Relaxed point defects in CaPbTaAlO6 (R3)

Each is one defect in a periodic cell, named by the atoms that it adds and removes. Nearby atoms may have rearranged, and its site needn't be the most stable one. Unless it was free, the lattice is the bulk crystal's, which may come from another functional.

N in place of one O atom (Al6Ca6NO35Pb6Ta6, charge -1), loosely relaxed in r2SCAN:
60
Lattice="-2.7432 1.5838 -8.9315 -5.4864 -6.3351 -4.4657 -8.2296 4.7513 0" pbc="T T T"
Ta -8.247 -4.674 -13.318
N -8.397 -3.123 -12.255
O -14.937 -0.702 -12.273
Pb -10.897 -3.164 -12.248
O -12.258 -0.944 -12.198
Al -8.233 -1.57 -11.112
Ca -8.209 -4.733 -10.058
O -7.015 -2.586 -9.996
O -9.731 -2.097 -10.025
O -13.468 -0.045 -10.029
Ca -10.977 0.002 -9.994
O -7.944 -0.05 -10.006
Ca -5.456 -0.023 -9.963
O -9.764 2.112 -10.048
O -12.46 2.602 -10.045
Ta -10.969 -3.162 -8.901
Ta -5.48 -3.183 -8.88
Ta -8.206 1.583 -8.899
O -9.478 -3.795 -7.759
Pb -8.228 -1.593 -7.77
O -5.671 -1.559 -7.761
O -11.151 -1.538 -7.794
O -4.058 0.559 -7.781
O -12.208 0.928 -7.778
O -6.725 0.927 -7.768
Pb -10.958 3.219 -7.835
O -8.393 3.2 -7.782
O -6.771 -4.124 -7.718
O -9.512 0.63 -7.733
Al -8.232 -4.748 -6.663
Al -10.967 -0.003 -6.669
Al -5.484 -0.004 -6.658
Al -8.214 4.74 -6.666
O -9.774 -1.032 -5.576
O -4.302 -1.031 -5.564
O -12.454 -0.589 -5.638
O -6.98 -0.521 -5.577
O -5.175 1.555 -5.577
O -7.029 3.723 -5.563
O -9.711 4.18 -5.61
O -7.926 -3.211 -5.534
Ca -5.468 -3.17 -5.535
O -10.74 1.524 -5.54
Ca -8.257 1.594 -5.516
Ta -8.241 -1.566 -4.425
Ta -2.745 -1.567 -4.444
O -2.918 0.079 -3.365
O -6.749 -2.178 -3.265
Pb -11.057 -0.004 -3.305
Pb -5.481 0.001 -3.303
O -8.422 0.063 -3.331
O -6.785 2.192 -3.311
O -9.483 2.526 -3.311
Pb -8.236 4.722 -3.255
O -4.027 -2.497 -3.243
Al -8.232 1.578 -2.199
O -1.567 0.515 -1.137
O -4.239 1.038 -1.136
O -7.952 3.078 -1.116
Ca -5.548 3.188 -1.036

N in place of one O atom (Al6Ca6NO35Pb6Ta6, charge +1), loosely relaxed in r2SCAN:
60
Lattice="-2.7432 1.5838 -8.9315 -5.4864 -6.3351 -4.4657 -8.2296 4.7513 0" pbc="T T T"
O -12.252 -1.154 -12.332
N -8.799 -3.131 -12.229
O -15.05 -0.619 -12.145
Al -8.29 -1.544 -11.087
O -7.016 -2.614 -10.104
O -13.405 -0.071 -10.057
O -9.664 2.16 -10.122
Ca -8.166 -4.782 -10.01
Ca -10.986 0.042 -10.02
O -7.842 -0.005 -9.964
Ca -5.438 -0.036 -10.023
O -12.392 2.54 -9.986
O -9.707 -2.028 -9.898
Ta -5.507 -3.191 -8.909
Ta -8.252 1.612 -8.891
Ta -2.797 1.555 -8.902
Ta -10.947 -3.166 -8.844
O -6.875 -4.163 -7.855
O -4.13 0.51 -7.889
Pb -8.23 -1.604 -7.791
O -5.744 -1.549 -7.812
O -9.541 0.621 -7.78
Pb -11.026 3.152 -7.779
O -8.516 3.228 -7.8
O -11.225 -1.571 -7.721
O -12.308 0.916 -7.688
Pb -5.525 3.157 -7.661
O -9.572 -3.806 -7.607
O -6.702 1.163 -7.599
Al -5.465 0.014 -6.662
Al -8.246 4.729 -6.673
Al -8.21 -4.759 -6.629
Al -10.992 -0.017 -6.635
O -6.892 3.65 -5.774
O -9.74 -1.04 -5.575
O -4.253 -1.009 -5.623
O -5.062 1.599 -5.576
Ca -10.968 -3.156 -5.475
O -7.815 -3.193 -5.549
Ca -5.425 -3.213 -5.518
O -12.439 -0.568 -5.48
O -6.927 -0.507 -5.533
O -10.706 1.525 -5.542
Ca -8.248 1.613 -5.537
O -9.647 4.123 -5.514
Ta -8.186 -1.579 -4.46
Ta -2.773 -1.593 -4.426
O -4.173 -2.578 -3.378
O -6.907 2.198 -3.438
Pb -10.98 0.013 -3.319
O -8.491 0.017 -3.306
Pb -5.499 -0.011 -3.342
O -2.995 0.024 -3.311
Pb -8.281 4.736 -3.279
O -9.608 2.505 -3.184
O -6.825 -2.092 -3.132
Al -8.243 1.576 -2.213
O -1.482 0.485 -1.243
O -7.913 3.096 -1.115
O -4.069 1.094 -0.9

N in place of one O atom (Al6Ca6NO35Pb6Ta6, atomic moments summing to 0.8 μB), loosely relaxed in r2SCAN:
60
Lattice="-2.7432 1.5838 -8.9315 -5.4864 -6.3351 -4.4657 -8.2296 4.7513 0" pbc="T T T"
O -12.348 -1.033 -12.347
N -8.52 -3.163 -12.162
O -15.025 -0.694 -12.196
Al -8.255 -1.548 -11.092
O -6.974 -2.527 -10.063
O -13.429 -0.012 -10.089
O -9.695 2.198 -10.085
Ca -8.194 -4.736 -9.99
Ca -10.968 0.044 -10
O -7.895 0.001 -10.048
Ca -5.457 -0.002 -9.995
O -12.413 2.607 -9.965
O -9.691 -2.066 -9.92
Ta -5.5 -3.183 -8.883
Ta -8.232 1.584 -8.887
Ta -2.77 1.567 -8.898
O -6.894 -4.174 -7.88
O -4.151 0.527 -7.91
O -9.613 0.583 -7.862
Pb -8.245 -1.593 -7.757
Pb -11.005 3.152 -7.768
O -9.546 -3.855 -7.695
O -11.197 -1.624 -7.663
O -5.706 -1.618 -7.684
O -12.292 0.872 -7.715
O -6.786 0.936 -7.681
O -8.447 3.153 -7.701
Pb -5.488 3.151 -7.734
Al -5.487 -0.005 -6.654
Al -8.235 4.746 -6.656
Al -10.983 -0.013 -6.649
O -7.891 -3.187 -5.58
O -9.724 -0.969 -5.589
O -4.233 -0.954 -5.604
O -10.696 1.558 -5.594
O -5.149 1.593 -5.622
O -6.951 3.78 -5.64
Ca -5.444 -3.181 -5.49
Ca -10.973 -3.137 -5.491
O -12.422 -0.563 -5.513
O -6.929 -0.517 -5.496
Ca -8.224 1.613 -5.527
O -9.666 4.193 -5.512
Ta -8.226 -1.581 -4.436
Ta -2.751 -1.583 -4.432
Ta -5.493 3.167 -4.41
O -4.148 -2.563 -3.4
O -6.904 2.153 -3.448
Pb -10.977 0.006 -3.308
Pb -5.506 -0.001 -3.308
Pb -8.251 4.722 -3.267
O -6.821 -2.195 -3.186
O -8.473 -0.022 -3.221
O -2.966 -0.016 -3.245
O -9.567 2.47 -3.232
Al -8.238 1.575 -2.193
Al -2.747 1.575 -2.181
O -1.49 0.571 -1.186
O -7.918 3.121 -1.165
O -4.166 1.067 -1.008

N in place of one O atom (Al6Ca6NO35Pb6Ta6, charge +3), loosely relaxed in r2SCAN:
60
Lattice="-2.7432 1.5838 -8.9315 -5.4864 -6.3351 -4.4657 -8.2296 4.7513 0" pbc="T T T"
O -12.225 -1.086 -12.258
O -14.999 -0.583 -12.042
Al -8.197 -1.406 -11
O -9.719 -2.156 -10.187
O -7.06 -2.665 -10.142
O -9.7 2.17 -10.071
O -13.378 -0.081 -9.99
O -7.881 0.025 -9.965
Ca -10.97 0.057 -9.957
O -12.422 2.577 -9.996
Ca -5.473 0.003 -9.901
Ta -5.52 -3.18 -8.926
Ta -8.241 1.672 -8.867
Ta -10.826 6.096 -8.873
O -6.836 -4.165 -7.813
O -9.499 -3.854 -7.787
Pb -13.697 -1.546 -7.821
O -11.12 -1.547 -7.785
O -5.703 -1.546 -7.783
O -4.037 0.549 -7.844
O -8.453 3.275 -7.777
Pb -8.217 -1.533 -7.718
O -9.533 0.676 -7.742
O -12.295 0.912 -7.697
O -6.674 1.092 -7.705
Pb -11.019 3.043 -7.686
Pb -5.645 3.216 -7.539
Al -8.268 -4.695 -6.677
Al -5.444 0.038 -6.661
Al -10.975 -0.002 -6.617
Al -8.237 4.745 -6.608
O -8.022 -3.093 -5.7
O -6.957 3.667 -5.69
Ca -5.425 -3.078 -5.59
O -4.214 -0.932 -5.55
O -6.925 -0.517 -5.573
O -5.128 1.607 -5.632
Ca -10.796 -3.15 -5.545
O -9.724 -0.955 -5.539
O -12.43 -0.595 -5.455
O -10.743 1.563 -5.549
Ca -8.267 1.564 -5.49
O -9.64 4.161 -5.458
Ca -2.722 1.484 -5.35
N -6.612 -4.897 -4.405
Ta -8.152 -1.585 -4.449
Ta -2.732 -1.604 -4.365
Ta -5.46 3.15 -4.4
O -6.815 2.195 -3.392
O -4.11 -2.631 -3.327
O -6.681 -2.269 -3.33
Pb -10.898 0.035 -3.323
O -8.378 -0.027 -3.254
Pb -5.475 -0.014 -3.307
O -9.504 2.436 -3.256
O -2.881 -0.032 -3.15
Al -8.212 1.541 -2.202
O -1.531 0.687 -1.052
O -7.883 3.084 -1.148
O -4.152 1.109 -1.021

N in place of one O atom (Al6Ca6NO35Pb6Ta6, charge +2, atomic moments summing to 0.8 μB), loosely relaxed in r2SCAN:
60
Lattice="-2.7432 1.5838 -8.9315 -5.4864 -6.3351 -4.4657 -8.2296 4.7513 0" pbc="T T T"
O -12.245 -0.979 -12.202
O -15.064 -0.504 -12.137
Al -13.724 -1.563 -11.122
Al -8.116 -1.531 -10.917
O -12.45 2.6 -10.078
O -7.064 -2.721 -10.048
O -9.719 -2.044 -9.987
O -13.431 -0.045 -10.014
O -7.969 -0.024 -9.952
Ca -5.519 0.034 -9.99
O -9.76 2.193 -9.994
Ca -11.014 0.052 -9.918
Ta -5.48 -3.158 -8.927
Ta -10.954 -3.142 -8.907
Ta -8.281 1.612 -8.862
O -9.477 -3.84 -7.77
Pb -8.242 -1.578 -7.775
O -5.641 -1.49 -7.835
O -9.581 0.622 -7.756
O -12.236 0.946 -7.763
Pb -5.61 3.078 -7.792
O -8.414 3.263 -7.79
O -6.759 -4.076 -7.711
O -11.174 -1.586 -7.674
O -4.051 0.76 -7.724
O -6.802 0.969 -7.656
Pb -10.989 3.173 -7.7
Al -11.008 0.012 -6.649
Al -5.483 0.015 -6.647
Ca -5.528 -3.138 -5.784
O -8.056 -3.233 -5.577
O -4.248 -1.024 -5.574
O -10.736 1.546 -5.564
O -7.009 3.738 -5.554
O -9.683 4.164 -5.574
O -9.75 -0.98 -5.548
O -6.936 -0.623 -5.548
O -12.469 -0.496 -5.5
O -5.228 1.536 -5.519
Ca -2.734 1.457 -5.454
Ca -8.211 1.61 -5.501
Ta -8.295 -1.617 -4.507
Ta -10.963 3.122 -4.404
N -6.018 -3.997 -3.544
O -6.505 -2.616 -3.519
O -2.879 0.059 -3.359
O -9.383 2.447 -3.373
Pb -8.254 4.738 -3.411
Pb -10.953 -0.02 -3.295
Pb -5.457 0.052 -3.349
O -6.748 2.169 -3.258
O -8.269 -0.131 -3.208
O -3.889 -2.502 -3.078
Al -8.205 1.52 -2.216
Al -2.731 1.563 -2.206
Ca -5.433 3.081 -1.204
O -1.545 0.522 -1.14
O -4.203 0.977 -1.099
O -7.941 3.122 -1.077
Ta -8.234 4.675 -0.089
